Relaxed structures from a DFT study of gaseous NEt; name: ethylnitrene

They can include metastable forms and fragments. An ion may have rearranged or come apart. Learned potentials proposed many of the starting structures.

The neutral form of the molecule with SMILES CC[N] (2 C, 5 H and 1 N atoms, triplet), relaxed in ωB97X-D3(BJ):
8
pbc="F F F"
C -0.782 -0.023 0.096
C 0.747 0.047 -0.04
N 1.197 -0.508 -1.26
H -1.093 0.415 1.047
H -1.264 0.525 -0.715
H -1.122 -1.06 0.062
H 1.229 -0.491 0.792
H 1.087 1.094 0.018

The anion of the molecule with SMILES CC[N] (2 C, 5 H and 1 N atoms, charge -1, doublet), relaxed in ωB97X-D3(BJ):
8
pbc="F F F"
C -0.786 -0.024 0.114
C 0.758 0.027 -0.101
N 1.269 -0.5 -1.295
H -1.087 0.416 1.083
H -1.287 0.518 -0.695
H -1.126 -1.065 0.077
H 1.209 -0.474 0.796
H 1.05 1.102 0.021
